Relaxed crystal structures

GdNiGa (P-62m), relaxed in r2SCAN:
{"group": "P-62m", "cell": {"a": 7.074, "c": 3.736}, "sites": [["Gd", "3f", 0.4149, 0, 0], ["Ga", "3g", 0.7579, 0, 0.5], ["Ni", "1a", 0, 0, 0], ["Ni", "2d", "1/3", "2/3", 0.5]]}

Y3Ni2CuGa3 (P-62m), relaxed in r2SCAN:
{"group": "P-62m", "cell": {"a": 7.06, "c": 3.736}, "sites": [["Y", "3f", 0.4149, 0, 0], ["Ga", "3g", 0.7492, 0, 0.5], ["Cu", "1a", 0, 0, 0], ["Ni", "2d", "1/3", "2/3", 0.5]]}

Y3CoNi2Ga3 (P-62m), no spin, relaxed in r2SCAN:
{"group": "P-62m", "cell": {"a": 6.985, "c": 3.75}, "sites": [["Y", "3f", 0.4122, 0, 0], ["Ga", "3g", 0.7597, 0, 0.5], ["Co", "1a", 0, 0, 0], ["Ni", "2d", "1/3", "2/3", 0.5]]}

Y3Ni2RuGa3 (P-62m), relaxed in r2SCAN:
{"group": "P-62m", "cell": {"a": 7.294, "c": 3.526}, "sites": [["Y", "3f", 0.4042, 0, 0], ["Ga", "3g", 0.7324, 0, 0.5], ["Ru", "1a", 0, 0, 0], ["Ni", "2d", "1/3", "2/3", 0.5]]}

Y3Ni2RhGa3 (P-62m), no spin, relaxed in r2SCAN:
{"group": "P-62m", "cell": {"a": 7.171, "c": 3.668}, "sites": [["Y", "3f", 0.4101, 0, 0], ["Ga", "3g", 0.741, 0, 0.5], ["Rh", "1a", 0, 0, 0], ["Ni", "2d", "1/3", "2/3", 0.5]]}
